Relaxed structures: amorphous Y63Ta27Al10 oxide

A learned potential made each cell by melting and quenching, and DFT then relaxed it at 0 K.

A cell of the glass, with its volume free (Al3O64Ta10Y23), relaxed in r2SCAN+rVV10:
100
Lattice="10.9155 0 0 0 10.9155 0 0 0 10.9155" pbc="T T T"
O 3.657 6.975 0.159
O 6.03 9.096 0.163
O 8.708 2.04 0.252
O 6.049 2.606 0.251
O 10.867 9.833 0.312
Y 5.264 0.26 0.434
O 10.901 4.269 0.394
Y 2.004 5.455 0.375
O 3.32 9.882 0.609
O 8.179 5.051 0.655
O 8.884 8.14 0.832
O 0.237 1.584 0.942
O 6.186 6.571 0.936
Ta 4.305 3.157 1.225
Y 9.195 0.084 1.391
O 2.465 3.505 1.631
Ta 7.878 6.758 1.705
Y 7.454 3.245 1.845
Y 4.779 8.04 1.834
O 7.044 0.462 1.919
Y 0.226 8.275 2.082
O 4.569 1.541 2.335
O 9.861 6.451 2.342
O 1.851 6.76 2.276
O 5.409 4.129 2.407
Y 0.706 2.778 2.909
O 6.984 7.673 3.125
O 9.536 9.598 3.134
O 7.931 5.203 3.163
O 4.931 9.923 3.179
O 9.927 1.2 3.311
O 1.144 9.823 3.439
O 4.205 6.454 3.488
Ta 6.021 0.692 3.576
O 7.089 2.34 3.878
O 2.003 4.419 4.007
Ta 2.395 6.313 4.037
Ta 9.656 5.736 4.106
O 10.075 3.921 4.192
O 1.735 1.445 4.279
Y 6.077 5.513 4.343
O 0.339 6.791 4.407
Ta 10.598 10.652 4.407
Y 3.081 10.329 4.456
O 4.645 1.149 4.971
Y 3.35 2.952 4.987
O 2.65 8.042 4.98
O 7.012 10.759 4.953
Y 7.497 8.598 5.126
O 8.682 6.633 5.44
Y 8.629 2.584 5.546
O 4.837 4.324 5.589
O 9.714 9.328 5.659
O 5.981 7.182 5.789
O 10.081 0.923 5.95
O 2.199 5.863 6.145
O 7.368 4.336 6.236
O 1.324 10.347 6.153
Y 0.538 7.966 6.35
O 4.053 9.948 6.522
Y 4.087 7.235 6.799
Y 5.753 0.478 6.915
O 10.668 3.432 6.891
O 2.346 3.085 6.954
Al 5.731 4.204 7.167
O 10.625 6.09 7.211
Y 0.808 1.496 7.331
O 7.756 1.486 7.289
Ta 1.074 4.774 7.262
O 7.085 9.516 7.303
Al 2.543 9.882 7.353
Y 9.044 10.535 7.573
Y 8.395 5.762 7.704
O 5.239 2.556 7.8
O 2.253 8.206 7.773
O 4.465 5.309 7.962
O 10.553 8.905 8.298
O 6.779 4.527 8.728
O 4.785 8.2 8.815
O 2.234 10.787 8.783
O 10.073 1.143 8.932
Y 3.437 3.23 8.938
O 7.199 7.261 8.903
O 1.735 4.975 8.992
O 6.032 0.127 9.223
Ta 6.553 9.048 9.219
Y 7.265 2.464 9.254
O 9.329 3.857 9.294
O 1.309 2.376 9.478
O 9.598 6.573 9.642
O 8.469 9.644 9.679
Y 5.434 6.057 9.819
Y 2.742 8.469 9.936
Ta 10.044 8.412 10.033
Ta 10.448 2.507 10.253
Al 9.559 5.106 10.545
O 3.684 1.755 10.692
O 4.026 4.449 10.672
Y 1.9 0.526 10.842
O 0.824 7.522 10.778

A cell of the glass, with its volume free (Al4O64Ta10Y22), relaxed in r2SCAN+rVV10:
100
Lattice="10.9853 0 0 0 10.9853 0 0 0 10.9853" pbc="T T T"
O 3.712 0.211 0.108
O 9.759 1.353 0.21
O 6.811 5.416 0.164
O 9.923 6.57 0.199
O 6.347 0.025 0.504
O 1.788 7.497 0.517
O 1.021 0.116 0.569
O 4.315 6.225 0.649
Ta 6.055 7.074 0.611
O 7.767 8.11 0.742
O 10.287 9.13 0.715
Y 9.578 3.622 0.813
Y 2.936 3.928 1.031
Al 0.503 6.348 0.953
O 7.309 2.359 1.127
O 0.725 4.607 1.078
O 4.862 8.726 1.208
Y 10.032 0.037 2.043
Y 6.32 4.26 2.042
Y 2.53 0.248 2.101
Ta 6.586 0.995 2.277
Y 3.18 7.278 2.318
O 8.553 4.87 2.366
Y 9.003 7.147 2.366
O 6.462 6.693 2.48
O 2.348 2.345 2.62
O 4.346 4.067 2.675
O 0.174 6.818 2.669
O 7.911 10.909 2.822
O 9.801 2.312 2.886
O 4.768 0.498 3.009
O 2.694 9.237 3.22
O 0.707 0.196 3.429
O 6.591 2.397 3.579
O 9.708 9.189 3.632
O 2.428 5.823 3.809
Y 0.668 2.418 4.042
Y 4.203 2.506 4.125
Al 0.695 5.891 4.084
Y 8.639 3.736 4.247
O 6.426 4.861 4.388
O 4.612 7.365 4.382
O 6.693 8.851 4.367
Y 4.634 9.628 4.364
O 10.77 4.456 4.485
Ta 6.478 6.735 4.481
O 8.393 7.015 4.508
Y 0.799 9.308 4.665
Ta 8.46 9.222 5.112
O 2.394 1.601 5.347
O 0.808 7.07 5.423
O 8.426 0 5.698
Y 3.007 6.828 5.921
O 5.1 2.481 6.02
O 3.059 9.229 5.999
O 7.888 3.376 6.335
O 9.902 8.705 6.277
O 5.289 10.593 6.258
O 6.655 6.411 6.417
O 0.648 10.614 6.384
O 10.972 2.296 6.608
Y 6.779 1.311 6.724
Y 5.725 4.356 6.831
Ta 1.492 1.207 6.961
O 7.472 8.84 7.024
O 3.79 5.334 7.162
Y 10.92 7.065 7.489
O 4.858 7.976 7.532
Ta 4.117 9.796 7.506
Y 9.755 10.458 7.776
O 2.434 2.832 7.921
O 3.009 0.313 7.97
Y 9.337 3.329 7.953
O 0.107 4.908 7.992
O 1.996 7.341 7.972
Ta 6.793 7.44 8.036
O 8.535 1.277 8.129
O 5.986 2.746 8.569
O 6.003 5.558 8.758
O 0.509 0.489 8.867
O 8.497 7.118 8.86
O 5.464 10.827 8.926
Ta 1.379 3.909 9.031
O 10.683 8.656 9.04
Y 3.724 6.626 9.104
Y 4.064 1.869 9.388
O 3.525 9.084 9.481
O 10.797 3.04 9.736
O 8.461 9.982 9.684
Al 6.38 4.112 9.849
O 8.13 3.538 9.871
O 5.938 8.061 9.856
O 2.455 5.065 9.965
Y 7.779 1.193 10.149
Y 1.366 9.328 10.247
Al 0.454 1.4 10.399
Ta 9.187 8.364 10.373
O 2.062 2.444 10.46
Ta 4.984 9.913 10.632
O 4.942 3.437 10.842

A cell of the glass, with its volume free (Al4O63Ta9Y23), relaxed in r2SCAN+rVV10:
99
Lattice="11.0838 0 0 0 11.0838 0 0 0 11.0838" pbc="T T T"
Al 0.831 0.931 0.413
Y 9.369 2.815 0.444
O 0.048 10.432 0.438
O 7.067 2.189 0.496
O 1.813 5.531 0.831
Y 4.694 8.502 0.844
O 0.665 7.965 0.868
O 6.625 7.379 1.014
O 5.966 4.669 1.223
Y 10.804 5.971 1.426
O 2.207 0.944 1.524
Y 3.679 4.735 1.46
O 11.001 1.924 1.579
O 5.894 10.72 1.822
Ta 4.039 0.506 1.872
Ta 10.52 9.309 1.903
O 3.434 9.724 2.084
O 4.741 2.363 2.154
O 8.423 3.87 2.17
O 4.084 6.891 2.244
O 9.09 10.404 2.229
Ta 6.753 3.017 2.257
O 9.801 7.67 2.622
Y 6.356 6.244 2.903
O 2.606 3.991 3.191
Y 2.492 8.195 3.293
O 0.619 9.746 3.299
Y 0.945 1.278 3.517
O 7.126 1.715 3.556
O 0.13 5.537 3.63
O 6.513 8.514 3.578
Y 7.557 10.67 3.62
O 3.361 0.837 3.845
O 5.943 4.119 3.829
Y 4.183 2.842 4.344
O 7.977 5.846 4.299
O 10.031 0.499 4.439
Ta 1.669 4.939 4.598
Y 9.708 6.946 4.703
O 3.887 9.096 4.824
O 2.376 6.681 4.86
O 5.205 6.604 4.972
O 1.253 2.924 5.078
O 8.893 9.13 5.099
Ta 5.597 8.459 5.16
Ta 10.684 10.117 5.401
Y 7.396 4.202 5.549
O 0.235 8.221 5.642
O 1.321 10.894 5.575
O 3.422 4.402 5.692
O 6.344 10.266 5.726
O 5.11 1.713 5.987
Y 3.561 11.045 5.956
Al 4.407 5.687 6.319
O 0.859 5.096 6.381
O 7.707 2.295 6.706
O 5.933 5.051 7.01
O 8.541 5.792 7.042
O 6.339 7.93 7.016
Ta 1.221 3.14 7.075
Y 1.623 7.354 7.112
Y 8.011 9.468 7.113
O 0.016 1.672 7.22
O 2.586 1.491 7.29
O 10.133 10.326 7.255
Ta 6.222 1.193 7.42
O 3.728 6.837 7.445
O 2.679 9.442 7.405
Al 6.973 6.356 7.639
Y 1.19 11.008 8.041
O 4.896 10.95 7.992
Y 9.292 2.241 8.258
O 2.543 3.738 8.292
O 7.643 0.152 8.421
O 10.948 3.873 8.36
Y 4.385 8.689 8.532
O 8.602 8.207 8.775
O 5.779 2.3 8.867
Y 9.65 5.593 9.103
O 0.891 6.567 9.229
O 0.662 9.181 9.239
Y 3.559 1.955 9.346
O 6.779 6.294 9.399
O 8.33 3.819 9.552
Y 9.813 10.083 9.698
O 1.527 1.258 9.916
Y 1.535 4.581 10.008
O 9.672 1.151 10.064
O 5.944 9.031 10.096
Y 6.215 4.136 10.154
Al 1.4 7.979 10.303
O 3.174 8.166 10.311
O 3.873 3.83 10.544
Ta 7.625 7.806 10.555
Y 6.592 0.099 10.786
O 10.605 4.484 10.931
O 4.396 0.564 11.016
O 9.153 6.768 10.999
O 8.27 9.546 11.076

A cell of the glass, with its volume free (Al3O64Ta10Y23), relaxed in r2SCAN+rVV10:
100
Lattice="10.9169 0 0 0 10.9169 0 0 0 10.9169" pbc="T T T"
O 10.471 6.041 0.015
O 5.16 5.705 0.305
O 5.593 0.115 0.673
Y 7.267 9.456 0.695
O 0.509 3.387 0.834
Y 1.529 5.503 0.813
O 7.399 6.797 0.94
O 9.206 8.561 0.884
O 3.06 7.075 1.088
Y 7.22 2.439 1.21
Ta 1.877 2.175 1.333
O 3.095 3.708 1.411
O 8.836 3.926 1.429
O 0.698 8.042 1.444
O 3.618 9.425 1.422
O 8.274 0.398 1.881
Ta 6.106 5.912 2.032
Y 9.412 6.517 1.997
O 5.952 4.026 2.227
Y 10.262 10.018 2.189
O 0.463 1.172 2.253
O 3.296 1.187 2.379
Ta 2.222 8.44 2.428
Ta 4.767 10.685 2.431
Y 10.18 3.056 2.904
O 0.38 5.348 2.854
O 6.474 9.741 2.94
O 5.808 1.354 3.016
O 5.125 7.022 3.135
O 1.321 9.913 3.152
O 7.612 5.986 3.433
Y 4.3 3.147 3.473
O 1.537 2.99 3.552
O 9.577 8.056 3.619
O 8.013 2.363 3.73
Ta 7.554 0.545 3.763
O 2.119 7.424 3.989
O 3.873 10.108 4.057
Al 1.458 4.707 4.169
O 3.208 4.868 4.224
Y 1.837 0.856 4.264
O 9.305 10.811 4.327
Y 7.619 7.883 4.788
O 9.829 3.829 4.859
O 5.601 4.017 5.142
Y 7.721 4.378 5.06
Y 3.958 6.747 5.057
Y 0.075 7.378 5.183
O 3.661 1.803 5.3
O 6.625 0 5.398
O 0.215 1.266 5.694
O 0.936 5.461 5.675
O 0.767 9.5 5.836
O 8.784 6.381 6.002
Y 4.434 10.816 6.022
O 5.907 7.635 6.18
Ta 10.179 10.572 6.198
O 8.79 9.213 6.277
O 3.405 8.626 6.548
Y 4.142 3.711 6.671
Y 10.291 3.089 6.763
O 3.501 5.716 6.915
O 1.73 3.29 7.225
O 8.035 3.445 7.156
O 9.121 0.874 7.395
O 0.105 7.392 7.54
Al 4.834 8.161 7.464
Y 7.352 10.379 7.515
O 2.455 0.424 7.642
Al 9.477 6.427 7.63
Y 1.579 5.634 7.922
Y 1.789 9.152 7.928
O 5.314 9.822 7.931
O 6.271 1.372 8.074
O 10.251 4.891 8.161
O 10.71 10.141 8.255
O 5.622 4.367 8.411
Ta 1.996 1.991 8.556
O 3.845 2.458 8.614
Ta 7.004 3.091 8.721
O 4.576 7.192 8.892
O 8.585 7.253 8.908
O 0.074 2.076 9.031
Ta 9.703 0.514 9.457
O 1.91 7.508 9.544
Y 4.772 0.542 9.6
O 8.139 10.288 9.617
Y 6.657 6.422 9.703
O 3.254 9.716 9.706
O 2.127 4.493 9.76
O 7.759 4.518 9.833
O 8.521 2.055 9.961
Y 10.405 8.082 10.066
Y 4.188 3.974 10.33
Y 9.852 4.009 10.253
O 5.832 2.517 10.422
O 2.446 1.546 10.535
Ta 3.754 8.081 10.463
O 5.627 8.42 10.71
O 10.611 10.638 10.847

A cell of the glass, with its volume free (Al4O64Ta10Y22), relaxed in r2SCAN+rVV10:
100
Lattice="10.8868 0 0 0 10.8868 0 0 0 10.8868" pbc="T T T"
Y 7.727 4.707 0.14
Ta 7.993 0.779 0.309
O 0.786 6.154 0.311
Y 2.698 7.314 0.326
Al 10.712 9.611 0.549
O 4.105 3.301 0.701
Ta 7.937 8.358 0.703
Al 2.485 10.274 0.753
O 6.265 1.213 1.031
O 0.724 2.949 1.008
O 9.659 4.638 1.124
O 0.893 0.184 1.293
O 8.884 9.957 1.43
O 3.613 0.539 1.643
O 6.166 5.09 1.574
O 9.018 1.495 1.724
O 6.036 8.026 1.691
O 3.143 8.934 1.762
Y 2.411 4.013 2.149
O 3.434 6.056 2.097
O 0.337 8.696 2.066
O 8.548 7.326 2.164
Y 10.62 6.616 2.343
Y 5.432 2.909 2.463
Y 5.01 10.006 2.566
Ta 5.279 6.421 2.746
Y 9.89 3.17 2.818
O 0.634 4.729 3.164
Y 10.175 10.659 3.238
O 7.474 3.112 3.452
O 5.942 0.928 3.715
O 3.458 2.842 3.658
Y 2.164 8.587 3.713
O 5.244 4.857 3.932
Al 8.286 7.658 3.912
O 6.736 6.892 4.014
O 4.394 7.843 3.955
O 0.393 1.9 4.122
O 0.669 7.299 4.342
O 9.125 9.088 4.319
O 9.239 6.289 4.447
O 3.835 10.183 4.544
O 0.93 10.14 4.62
Y 2.425 1.05 4.707
O 8.935 1.081 4.72
Y 7.466 4.949 4.819
Ta 7.155 1.697 4.868
O 9.496 3.778 4.98
Y 0.279 5.368 5.286
O 2.608 5.543 5.393
O 6.451 9.248 5.547
Y 4.123 3.916 5.653
Ta 4.622 8.739 5.755
Ta 10.38 2.301 5.907
O 6.378 3.206 5.891
Y 10.623 8.629 5.968
O 2.665 8.527 6.298
O 3.173 2.113 6.391
O 6.587 0.818 6.519
O 4.693 7.002 6.572
O 0.615 3.649 6.664
O 0.648 1.07 6.913
O 7.534 5.55 6.861
O 8.836 9.895 6.869
Ta 2.805 6.537 7.025
O 0.867 6.634 7.066
O 8.984 2.109 7.191
Ta 7.049 9.99 7.295
O 9.426 7.353 7.639
O 4.858 9.627 7.62
O 3.457 4.814 7.729
O 0.383 9.413 8.011
Y 1.984 2.73 8.133
O 6.986 8.146 8.139
Y 6.958 2.572 8.165
Y 9.901 0.321 8.286
Ta 8 6.441 8.356
Y 2.474 9.785 8.443
O 2.578 7.527 8.821
O 7.535 0.268 8.882
O 4.863 2.518 8.892
O 6.695 4.712 9.128
Y 0.209 7.445 9.107
O 9.585 5.34 9.417
O 10.85 2.637 9.506
Y 4.461 4.585 9.728
Y 5.397 8.444 9.677
O 2.1 1.034 9.837
O 1.917 4.371 9.811
O 7.965 2.481 10.301
O 7.442 6.948 10.343
O 3.855 9.92 10.278
O 10.058 0.271 10.432
O 4.543 6.646 10.364
Ta 0.105 4.332 10.47
O 1.378 9.163 10.527
Y 4.387 1.273 10.576
O 9.645 8.354 10.579
Al 0.595 1.437 10.855
O 6.851 9.797 10.878

A cell of the glass, with its volume free (Al4O63Ta9Y23), relaxed in r2SCAN+rVV10:
99
Lattice="11.1056 0 0 0 11.1056 0 0 0 11.1056" pbc="T T T"
O 10.416 2.682 0.035
O 0.99 8.432 0.229
O 8.028 1.713 0.382
Ta 5.317 5.084 0.418
O 4.534 9.2 0.381
O 8.75 10.364 0.513
O 2.78 0.079 0.886
O 10.906 0.406 1.013
O 6.624 3.966 1.157
O 6.284 6.666 1.237
Y 2.852 8.046 1.199
O 5.399 1.428 1.278
O 9.208 7.864 1.285
O 1.582 2.404 1.381
Y 8.333 5.572 1.61
Y 3.672 2.668 1.789
O 10.65 5.355 1.857
O 4.169 4.853 2.045
Y 4.872 10.555 2.112
Ta 1.291 0.308 2.203
Y 7.241 2.045 2.501
Y 10.759 3.226 2.456
O 6.796 9.447 2.529
O 2.128 6.527 2.611
Y 8.871 9.786 2.678
O 8.663 3.699 2.798
O 1.139 9.652 2.797
O 4.004 8.734 3.117
O 8.839 0.742 3.331
Y 5.974 7.629 3.259
O 2.999 0.534 3.402
O 0.533 1.368 3.668
Ta 3.171 5.362 3.716
Y 0.129 6.7 3.671
O 2.933 3.465 3.771
O 7.966 6.351 3.829
O 5.824 0.585 3.857
O 9.647 8.418 4.41
O 4.663 6.166 4.527
Y 2.576 9.558 4.626
O 7.004 2.735 4.744
O 10.529 3.688 4.701
Y 8.349 4.349 4.897
O 1.699 5.61 4.909
O 0.927 8.199 5.147
Y 9.792 1.406 5.183
Y 2.369 1.872 5.223
O 6.766 8.233 5.354
Ta 6.036 1.242 5.556
Ta 8.409 7.31 5.578
O 10.026 5.95 5.775
O 4.457 2.08 5.997
Al 10.662 9.025 6.017
O 10.584 10.761 6.068
O 3.509 8.404 6.283
O 2.391 11.076 6.379
O 7.888 0.835 6.538
O 0.549 2.266 6.62
O 7.424 5.947 6.64
Y 5.254 7.038 6.642
O 5.694 10.742 6.598
Ta 10.891 4.132 6.738
O 9.066 3.109 6.756
Y 1.897 6.88 6.777
O 9.06 8.564 6.887
O 1.408 4.703 7.421
O 3.778 5.844 7.427
O 0.566 8.822 7.537
Y 3.966 10.136 7.688
Y 7.408 9.908 7.752
Y 0.607 0.322 7.901
Al 8.351 1.831 7.987
O 5.536 8.593 8.241
O 10.102 4.766 8.383
O 7.146 2.941 8.693
Y 7.871 4.946 8.7
O 9.936 1.47 8.824
O 1.775 6.912 9.097
O 7.742 0.427 9.217
Y 3.123 5.03 9.266
O 2.236 9.981 9.255
O 4.432 0.472 9.467
Ta 0.878 8.53 9.452
O 10.298 7.492 9.631
O 1.666 1.385 9.724
O 5.947 5.634 9.736
O 7.708 8.54 9.73
O 10.449 10.08 9.733
Y 6.075 1.754 10.241
Al 2.892 0.216 10.251
Y 5.667 7.879 10.319
O 1.463 4.217 10.369
Y 10.805 5.454 10.423
O 8.688 5.396 10.638
Ta 9.501 0.918 10.691
O 4.343 3.542 10.738
Ta 9.247 8.734 10.718
Al 1.043 2.606 10.792
O 3.845 6.471 10.98
